Relaxed point defects in Bi2WO6 (C2/m)

Each is one defect in a periodic cell, named by the atoms that it adds and removes. Nearby atoms may have rearranged, and its site needn't be the most stable one. Unless it was free, the lattice is the bulk crystal's, which may come from another functional.

One interstitial H atom (Bi16HO48W8, charge +1), loosely relaxed in r2SCAN:
73
Lattice="-8.1037 -5.7141 -0.0056 -6.3703 1.9047 -8.0675 1.7334 -7.6188 -8.0618" pbc="T T T"
O -9.02 -9.444 -15.224
O -11.929 -9.753 -14.847
O -6.621 -7.952 -14.792
W -5.162 -7.753 -13.693
O -5.677 -5.715 -13.722
W -5.196 -3.931 -13.737
O -9.565 -7.535 -13.228
O -9.853 -11.745 -13.135
Bi -8.244 -9.42 -12.963
Bi -8.216 -5.676 -12.894
O -6.764 -7.885 -12.197
O -6.728 -3.61 -12.151
O -4.368 -7.354 -11.969
O -4.29 -4.007 -12.033
Bi -10.858 -7.583 -11.266
O -9.556 -9.469 -11.088
O -9.485 -5.792 -10.965
Bi -2.82 -5.6 -11.008
O -6.219 -5.695 -10.669
O -5.353 -9.493 -10.472
W -5.792 -3.671 -10.466
O -5.341 -1.883 -10.484
W -5.84 -7.464 -10.448
O -4.334 -4.251 -9.485
O -7.178 -11.19 -9.377
O -7.233 -7.852 -9.419
O -4.408 -7.268 -9.351
O -12.467 -5.386 -9.385
O -7.159 -3.563 -9.355
O -7.194 -0.222 -9.404
O -10.26 -7.549 -9.056
O -2.156 -9.448 -9.013
O -10.053 -3.848 -9.015
O -1.955 -5.767 -8.904
Bi -0.822 -7.672 -8.678
Bi -8.94 -5.762 -8.707
Bi -8.89 -9.507 -8.492
Bi -8.879 -1.894 -8.525
Bi -11.912 -3.708 -7.759
Bi -3.806 -5.688 -7.488
Bi -3.758 -9.432 -7.42
Bi -3.745 -1.785 -7.417
O -2.457 -7.661 -7.058
O -10.509 -5.767 -7.084
O -2.654 -3.707 -7.133
O -5.542 -4.036 -6.758
O -8.342 -7.947 -6.74
O -5.501 -7.369 -6.688
O -0.265 -5.264 -6.665
O -8.353 -3.372 -6.707
O -5.467 0.277 -6.616
O -7.389 -5.718 -5.659
W -6.94 -3.927 -5.683
W -6.881 -7.754 -5.646
O -6.54 -1.908 -5.462
O -6.534 -9.532 -5.448
H -4.228 1.044 -5.411
O -3.223 -1.78 -5.155
O -3.195 -5.765 -5.087
Bi -1.863 -3.818 -4.924
Bi -9.924 -5.78 -4.808
O -8.453 -7.803 -4.132
O -8.468 -3.601 -4.1
O -6.024 -3.986 -3.972
O -6.036 -7.375 -3.927
Bi -4.465 -5.636 -3.174
Bi -4.451 -1.882 -3.177
O -3.155 -3.703 -3.011
O -3.065 -0.104 -2.836
O -7.905 -5.685 -2.588
W -7.558 -7.463 -2.407
W -7.538 -3.657 -2.421
O -6.067 -4.2 -1.412

One interstitial H atom (Bi16HO48W8, charge -1), loosely relaxed in r2SCAN:
73
Lattice="-8.1037 -5.7141 -0.0056 -6.3703 1.9047 -8.0675 1.7334 -7.6188 -8.0618" pbc="T T T"
O -6.676 -7.056 -14.752
W -5.202 -7.78 -13.891
W -5.188 -3.938 -13.72
O -4.875 -5.706 -13.513
O -9.614 -11.32 -13.26
O -9.561 -7.707 -13.135
Bi -8.227 -5.778 -13.027
Bi -8.232 -9.525 -12.91
O -6.704 -7.473 -12.248
O -6.729 -4.028 -12.21
O -4.314 -7.9 -12.037
O -4.328 -3.557 -11.982
Bi -2.78 -5.711 -11.322
Bi -10.844 -7.568 -11.218
O -9.528 -5.658 -11.073
O -9.498 -9.634 -10.965
O -6.192 -9.548 -10.667
O -6.235 -1.887 -10.657
W -5.772 -7.509 -10.534
O -5.361 -5.714 -10.52
W -5.85 -3.661 -10.483
O -4.371 -8.05 -9.467
O -7.215 -7.429 -9.494
O -7.214 -11.699 -9.404
O -12.519 -6.161 -9.404
O -7.23 -4.068 -9.436
O -4.421 -3.488 -9.367
O -2.223 -5.64 -9.065
O -10.258 -3.772 -9.054
O -10.117 -7.688 -8.976
Bi -8.992 -9.587 -8.722
Bi -8.961 -1.963 -8.743
Bi -0.845 -7.611 -8.563
Bi -8.915 -5.72 -8.585
Bi -3.815 -9.545 -7.59
Bi -3.839 -1.867 -7.558
Bi -3.813 -5.643 -7.42
Bi -11.891 -3.771 -7.408
H -6.948 -1.041 -7.291
O -2.674 -7.537 -7.154
O -10.733 -5.655 -7.19
O -2.495 -3.856 -7.101
O -10.534 -1.946 -7.089
O -5.535 -7.852 -6.752
O -0.261 -5.98 -6.772
O -5.511 -11.176 -6.68
O -8.37 -7.212 -6.711
O -8.348 -4.175 -6.727
O -5.517 -3.585 -6.661
O -5.263 0.042 -6.488
W -6.937 -7.708 -5.679
O -7.385 -9.505 -5.633
W -6.917 -3.915 -5.616
O -7.398 -1.998 -5.464
O -6.543 -5.746 -5.443
O -3.265 -5.605 -5.2
O -3.208 -1.992 -5.075
Bi -9.985 -5.755 -4.943
Bi -1.879 -3.823 -4.861
O -8.459 -7.398 -4.105
O -8.432 -4.123 -4.094
O -6.033 -7.834 -3.935
O -6.011 -3.651 -3.872
Bi -4.482 -5.705 -3.229
Bi -4.514 -1.834 -3.176
O -3.186 0.096 -3.039
O -3.092 -3.942 -2.914
W -7.537 -7.489 -2.396
O -7.043 -5.724 -2.368
W -7.562 -3.689 -2.385
O -0.863 -1.631 -1.355
O -6.125 -3.494 -1.268
O -3.71 -1.966 -0.925

One interstitial H atom (Bi16HO48W8, atomic moments summing to 0.7 μB), loosely relaxed in r2SCAN:
73
Lattice="-8.1037 -5.7141 -0.0056 -6.3703 1.9047 -8.0675 1.7334 -7.6188 -8.0618" pbc="T T T"
O -6.682 -7.123 -14.715
W -5.231 -7.754 -13.761
W -5.177 -3.957 -13.713
O -4.837 -5.732 -13.498
O -9.633 -11.332 -13.248
O -9.569 -7.713 -13.131
Bi -8.248 -5.759 -13.011
Bi -8.259 -9.54 -12.914
O -6.698 -7.431 -12.198
O -6.715 -4.042 -12.199
O -4.294 -7.836 -12.017
O -4.319 -3.562 -11.986
Bi -2.781 -5.72 -11.299
Bi -10.848 -7.579 -11.214
O -9.535 -5.64 -11.073
O -9.493 -9.633 -10.957
O -6.194 -9.514 -10.674
O -6.213 -1.877 -10.663
W -5.781 -7.499 -10.472
O -5.356 -5.702 -10.475
W -5.845 -3.66 -10.474
O -7.23 -11.679 -9.436
O -4.365 -8.041 -9.443
O -7.204 -7.407 -9.416
O -12.488 -6.137 -9.429
O -7.235 -4.045 -9.436
O -4.404 -3.474 -9.366
O -10.282 -3.774 -9.055
O -10.08 -7.69 -8.98
O -2.191 -5.654 -9.046
Bi -8.96 -9.592 -8.722
Bi -8.973 -1.99 -8.738
Bi -0.841 -7.605 -8.568
Bi -8.912 -5.723 -8.563
Bi -3.814 -9.538 -7.583
Bi -3.804 -1.907 -7.571
H -7.016 -0.942 -7.472
Bi -3.799 -5.652 -7.422
Bi -11.897 -3.771 -7.42
O -2.674 -7.545 -7.155
O -10.74 -5.651 -7.165
O -2.47 -3.864 -7.095
O -10.559 -1.973 -7.098
O -5.551 -7.867 -6.756
O -0.252 -6.036 -6.756
O -8.34 -4.127 -6.751
O -5.515 -11.196 -6.686
O -8.366 -7.198 -6.694
O -5.518 -3.55 -6.678
O -5.401 -0.118 -6.604
O -7.4 -9.538 -5.654
W -6.947 -7.751 -5.675
W -6.898 -3.966 -5.64
O -7.393 -1.933 -5.564
O -6.524 -5.745 -5.464
O -3.258 -5.613 -5.191
O -3.2 -1.995 -5.064
Bi -9.991 -5.764 -4.929
Bi -1.876 -3.823 -4.846
O -8.449 -7.412 -4.11
O -8.427 -4.075 -4.131
O -6.024 -7.828 -3.958
O -6.03 -3.592 -3.913
Bi -4.496 -5.725 -3.23
Bi -4.492 -1.859 -3.154
O -3.174 0.09 -3.004
O -3.116 -3.928 -2.901
W -7.525 -7.49 -2.399
O -7.064 -5.704 -2.406
W -7.569 -3.673 -2.408
O -6.129 -3.482 -1.296
O -0.825 -1.639 -1.319
O -3.705 -1.978 -0.916

One O vacancy (Bi16O47W8), loosely relaxed in r2SCAN:
71
Lattice="-8.1037 -5.7141 -0.0056 -6.3703 1.9047 -8.0675 1.7334 -7.6188 -8.0618" pbc="T T T"
O -9.01 -9.471 -15.195
O -11.888 -9.695 -14.805
O -6.661 -7.837 -14.835
W -5.185 -7.724 -13.733
O -5.63 -5.674 -13.708
W -5.204 -3.896 -13.741
O -9.616 -7.508 -13.245
O -9.571 -11.519 -13.115
Bi -8.235 -9.572 -12.966
Bi -8.251 -5.722 -12.918
O -6.719 -7.819 -12.203
O -6.681 -3.535 -12.194
O -4.319 -7.405 -11.984
O -4.268 -3.963 -12.027
Bi -10.876 -7.675 -11.284
Bi -2.755 -5.726 -11.192
O -9.532 -9.441 -11.063
O -9.502 -5.782 -10.951
O -6.191 -5.693 -10.699
W -5.789 -7.721 -10.474
W -5.826 -3.92 -10.482
O -5.321 -1.882 -10.484
O -5.373 -9.515 -10.414
O -7.266 -7.775 -9.474
O -7.222 -11.144 -9.409
O -4.411 -7.178 -9.395
O -12.508 -5.266 -9.432
O -4.334 -4.167 -9.441
O -7.168 -3.517 -9.398
O -10.303 -7.553 -9.064
O -2.131 -9.479 -9.002
O -1.968 -5.767 -8.977
O -10.039 -3.875 -8.93
Bi -0.832 -7.689 -8.68
Bi -8.949 -5.836 -8.697
Bi -8.909 -9.54 -8.574
Bi -8.856 -1.894 -8.504
Bi -3.81 -5.703 -7.595
Bi -11.916 -3.808 -7.576
Bi -3.761 -9.494 -7.399
Bi -3.797 -1.873 -7.41
O -2.473 -7.652 -7.091
O -10.578 -5.786 -7.086
O -2.648 -3.726 -7.144
O -8.346 -7.889 -6.787
O -5.536 -3.935 -6.812
O -5.522 -7.335 -6.72
O -0.253 -5.263 -6.71
O -5.514 0.25 -6.701
O -7.454 -5.644 -5.751
W -6.907 -7.726 -5.682
W -6.845 -3.942 -5.628
O -6.688 -1.899 -5.575
O -6.539 -9.489 -5.477
O -3.293 -1.807 -5.156
O -3.197 -5.789 -5.034
Bi -9.996 -5.731 -4.852
Bi -1.903 -3.864 -4.914
O -8.442 -7.819 -4.159
O -8.422 -3.553 -4.157
O -6.074 -7.282 -3.962
O -6.016 -3.894 -3.917
Bi -4.475 -1.946 -3.16
Bi -4.44 -5.734 -3.078
O -3.13 -3.721 -2.965
O -3.126 -0.089 -2.856
O -7.977 -5.708 -2.621
W -7.529 -7.705 -2.43
W -7.585 -3.927 -2.414
O -6.108 -4.198 -1.367
O -0.869 -2.113 -1.386

One O vacancy (Bi16O47W8, charge +1, atomic moments summing to 0.8 μB), loosely relaxed in r2SCAN:
71
Lattice="-8.1037 -5.7141 -0.0056 -6.3703 1.9047 -8.0675 1.7334 -7.6188 -8.0618" pbc="T T T"
O -8.993 -9.469 -15.198
O -6.673 -7.727 -14.879
O -11.883 -9.682 -14.786
W -5.222 -7.721 -13.775
O -5.605 -5.675 -13.687
W -5.197 -3.894 -13.724
O -9.615 -7.523 -13.237
O -9.564 -11.521 -13.112
Bi -8.277 -9.551 -12.929
Bi -8.252 -5.726 -12.92
O -6.739 -7.806 -12.219
O -6.684 -3.535 -12.178
O -4.322 -7.443 -12.031
O -4.267 -3.949 -12.014
Bi -10.888 -7.682 -11.274
Bi -2.77 -5.74 -11.201
O -9.544 -9.45 -11.078
O -9.502 -5.8 -10.945
O -6.184 -5.695 -10.696
O -5.38 -9.526 -10.468
W -5.797 -7.726 -10.498
W -5.834 -3.919 -10.464
O -5.33 -1.878 -10.48
O -7.25 -7.794 -9.479
O -7.225 -11.17 -9.391
O -4.404 -7.202 -9.427
O -12.491 -5.269 -9.446
O -4.341 -4.164 -9.43
O -7.163 -3.527 -9.358
O -10.298 -7.573 -9.058
O -2.145 -9.466 -9.014
O -1.976 -5.761 -8.986
O -10.022 -3.873 -8.899
Bi -0.835 -7.665 -8.658
Bi -8.946 -5.859 -8.698
Bi -8.915 -1.811 -8.696
Bi -8.914 -9.548 -8.544
Bi -3.821 -5.707 -7.606
Bi -11.896 -3.803 -7.565
Bi -3.772 -9.509 -7.381
Bi -3.793 -1.882 -7.401
O -2.487 -7.649 -7.089
O -10.562 -5.791 -7.077
O -2.629 -3.738 -7.127
O -8.348 -7.878 -6.796
O -5.527 -7.319 -6.725
O -0.259 -5.263 -6.685
O -5.453 -3.938 -6.747
O -5.54 0.213 -6.728
O -7.459 -5.61 -5.782
W -6.909 -7.725 -5.689
W -6.774 -3.941 -5.569
O -6.784 -1.934 -5.634
O -6.532 -9.476 -5.478
O -3.29 -1.817 -5.148
O -3.206 -5.782 -5.003
Bi -1.898 -3.88 -4.905
Bi -9.995 -5.748 -4.835
O -8.426 -7.815 -4.172
O -8.398 -3.572 -4.172
O -6.064 -7.27 -3.965
O -5.948 -3.948 -3.907
Bi -4.477 -1.895 -3.175
Bi -4.447 -5.793 -3.057
O -3.109 -3.69 -2.874
O -3.141 -0.084 -2.857
O -7.962 -5.699 -2.636
W -7.517 -7.703 -2.441
W -7.599 -3.921 -2.4
O -0.87 -2.094 -1.414
O -6.133 -4.185 -1.346

One interstitial Na atom (Bi16NaO48W8, charge +1), loosely relaxed in r2SCAN:
73
Lattice="-8.1037 -5.7141 -0.0056 -6.3703 1.9047 -8.0675 1.7334 -7.6188 -8.0618" pbc="T T T"
O -9.112 -9.444 -15.249
O -11.925 -9.818 -14.848
O -6.6 -7.988 -14.81
W -5.199 -3.949 -13.75
W -5.193 -7.74 -13.681
O -5.663 -5.737 -13.696
O -9.634 -7.505 -13.244
O -9.548 -11.518 -13.135
Bi -8.241 -9.557 -13.033
Bi -8.256 -5.713 -12.925
O -6.699 -7.875 -12.174
O -6.693 -3.605 -12.183
O -4.295 -7.369 -11.965
O -4.278 -4.013 -12.03
Bi -10.815 -7.619 -11.266
Bi -2.71 -5.656 -11.2
O -9.488 -9.436 -11.089
O -9.46 -5.804 -10.958
O -6.211 -5.694 -10.667
W -5.83 -7.468 -10.455
W -5.762 -3.693 -10.479
O -5.318 -9.515 -10.433
O -5.311 -1.908 -10.441
O -4.344 -4.252 -9.454
O -7.183 -11.231 -9.379
O -7.203 -7.859 -9.406
O -12.498 -5.388 -9.383
O -7.165 -3.552 -9.393
O -7.194 -0.301 -9.44
O -4.398 -7.266 -9.34
O -2.271 -9.441 -9.073
O -10.151 -7.549 -9.036
O -1.966 -5.775 -8.969
O -10.112 -3.89 -9.001
Bi -0.886 -7.676 -8.72
Bi -8.872 -5.72 -8.734
Bi -9.183 -1.854 -8.704
Bi -8.848 -9.542 -8.556
Na -6.403 -1.908 -7.942
Bi -3.807 -5.691 -7.589
Bi -11.947 -3.824 -7.563
Bi -3.852 -9.41 -7.397
Bi -3.558 -1.814 -7.396
O -2.484 -7.671 -7.096
O -10.436 -5.749 -7.068
O -2.581 -3.748 -7.138
O -8.315 -7.969 -6.766
O -5.568 -3.967 -6.776
O -5.486 -7.364 -6.685
O -0.256 -5.304 -6.686
O -8.336 -3.362 -6.692
O -5.553 0.197 -6.72
W -6.88 -7.785 -5.662
O -7.369 -5.736 -5.651
W -6.954 -3.947 -5.658
O -6.489 -9.563 -5.504
O -6.539 -1.913 -5.428
O -3.182 -1.793 -5.163
O -3.201 -5.797 -5.054
Bi -1.883 -3.86 -4.901
Bi -9.926 -5.687 -4.802
O -8.396 -7.903 -4.15
O -8.443 -3.591 -4.105
O -6.022 -7.407 -3.927
O -6.023 -4.007 -3.941
Bi -4.539 -1.854 -3.294
Bi -4.509 -5.711 -3.167
O -3.222 -3.711 -2.982
O -3.123 -0.088 -2.883
O -7.948 -5.707 -2.637
W -7.556 -7.47 -2.435
W -7.507 -3.679 -2.384
O -6.111 -4.282 -1.369

One interstitial Na atom (Bi16NaO48W8, charge -1), loosely relaxed in r2SCAN:
73
Lattice="-8.1037 -5.7141 -0.0056 -6.3703 1.9047 -8.0675 1.7334 -7.6188 -8.0618" pbc="T T T"
O -6.69 -7.207 -14.728
W -5.145 -7.543 -13.808
W -5.224 -3.783 -13.75
O -4.866 -5.666 -13.521
O -9.813 -11.281 -13.307
O -9.77 -7.719 -13.225
Bi -8.591 -9.508 -13.08
Bi -8.26 -5.756 -12.99
Na -6.024 -9.532 -12.168
O -6.787 -4.013 -12.203
O -6.667 -7.46 -12.087
O -4.334 -7.929 -12.047
O -4.383 -3.533 -12.013
Bi -2.806 -5.782 -11.221
Bi -10.968 -7.594 -11.133
O -9.59 -5.66 -11.084
O -9.573 -9.639 -10.972
O -6.292 -1.886 -10.706
W -5.859 -3.831 -10.471
O -5.404 -5.65 -10.446
W -5.798 -7.608 -10.325
O -6.039 -9.519 -10.138
O -12.458 -6.185 -9.472
O -7.239 -11.766 -9.381
O -4.187 -7.732 -9.424
O -7.28 -3.98 -9.407
O -4.424 -3.337 -9.441
O -7.216 -7.276 -9.304
O -10.288 -3.783 -9.086
O -2.16 -5.65 -9.025
O -10.106 -7.699 -8.948
Bi -8.962 -9.588 -8.722
Bi -8.995 -1.977 -8.74
Bi -8.947 -5.715 -8.568
Bi -0.834 -7.637 -8.531
Bi -3.883 -9.503 -7.661
Bi -12.003 -3.82 -7.517
Bi -3.834 -1.917 -7.523
Bi -3.785 -5.69 -7.392
O -10.781 -5.633 -7.169
O -10.684 -1.954 -7.181
O -2.671 -7.614 -7.101
O -2.441 -3.878 -7.086
O -5.556 -11.178 -6.76
O -5.584 -7.888 -6.795
O -5.388 -0.005 -6.762
O -8.45 -7.163 -6.66
O -0.317 -6.1 -6.721
O -8.348 -4.229 -6.719
O -5.322 -3.772 -6.712
O -7.135 -1.9 -6.061
W -6.852 -3.821 -5.752
O -7.465 -9.511 -5.728
W -6.937 -7.567 -5.687
O -6.517 -5.75 -5.467
O -3.198 -5.671 -5.175
O -3.153 -1.949 -5.088
Bi -9.934 -5.72 -4.972
Bi -1.801 -3.829 -4.855
O -8.486 -7.361 -4.107
O -8.36 -3.994 -4.085
O -6.085 -7.893 -3.978
O -6.051 -3.492 -3.964
Bi -4.494 -5.721 -3.229
Bi -4.415 -1.871 -3.185
O -3.146 0.111 -3.039
O -3.107 -3.919 -2.91
W -7.595 -7.689 -2.392
O -7.075 -5.795 -2.378
W -7.501 -3.916 -2.295
O -5.957 -3.654 -1.341
O -0.845 -1.677 -1.268
O -3.712 -1.97 -0.941

One interstitial Na atom (Bi16NaO48W8, atomic moments summing to 0.9 μB), loosely relaxed in r2SCAN:
73
Lattice="-8.1037 -5.7141 -0.0056 -6.3703 1.9047 -8.0675 1.7334 -7.6188 -8.0618" pbc="T T T"
O -6.666 -7.213 -14.728
W -5.127 -7.53 -13.797
W -5.228 -3.767 -13.74
O -4.864 -5.677 -13.48
O -9.808 -11.287 -13.311
O -9.778 -7.715 -13.231
Bi -8.6 -9.501 -13.071
Bi -8.255 -5.764 -12.981
Na -6.039 -9.536 -12.171
O -6.789 -4.005 -12.198
O -6.688 -7.476 -12.059
O -4.334 -7.937 -12.046
O -4.371 -3.536 -12.018
Bi -2.803 -5.787 -11.235
Bi -10.961 -7.592 -11.142
O -9.58 -5.656 -11.083
O -9.583 -9.637 -10.974
O -6.292 -1.891 -10.718
O -5.398 -5.654 -10.476
W -5.853 -3.845 -10.478
W -5.809 -7.613 -10.322
O -6.047 -9.507 -10.147
O -12.47 -6.179 -9.475
O -7.204 -11.76 -9.352
O -4.207 -7.721 -9.415
O -7.258 -3.985 -9.403
O -4.427 -3.346 -9.446
O -7.173 -7.258 -9.258
O -10.284 -3.773 -9.084
O -2.151 -5.662 -9.027
O -10.103 -7.697 -8.949
Bi -8.97 -9.591 -8.727
Bi -8.999 -1.963 -8.735
Bi -8.958 -5.702 -8.57
Bi -0.828 -7.647 -8.53
Bi -3.883 -9.503 -7.646
Bi -12 -3.809 -7.539
Bi -3.813 -1.915 -7.535
Bi -3.771 -5.704 -7.406
O -10.782 -5.631 -7.173
O -10.692 -1.956 -7.182
O -2.662 -7.62 -7.103
O -2.45 -3.875 -7.094
O -5.57 -11.191 -6.754
O -5.592 -7.865 -6.787
O -5.35 -3.788 -6.75
O -5.431 -0.001 -6.794
O -8.43 -7.148 -6.66
O -0.301 -6.103 -6.715
O -8.333 -4.225 -6.72
O -7.133 -1.906 -6.048
W -6.835 -3.828 -5.755
O -7.456 -9.509 -5.711
W -6.938 -7.569 -5.674
O -6.516 -5.741 -5.429
O -3.195 -5.681 -5.178
O -3.162 -1.947 -5.095
Bi -9.943 -5.724 -4.974
Bi -1.817 -3.818 -4.851
O -8.491 -7.371 -4.112
O -8.385 -3.979 -4.067
O -6.079 -7.882 -3.968
O -6.051 -3.482 -3.978
Bi -4.488 -5.735 -3.243
Bi -4.415 -1.873 -3.192
O -3.142 0.105 -3.036
O -3.11 -3.912 -2.913
W -7.602 -7.714 -2.405
O -7.077 -5.784 -2.41
W -7.503 -3.95 -2.311
O -5.992 -3.651 -1.331
O -0.828 -1.674 -1.275
O -3.724 -1.964 -0.937
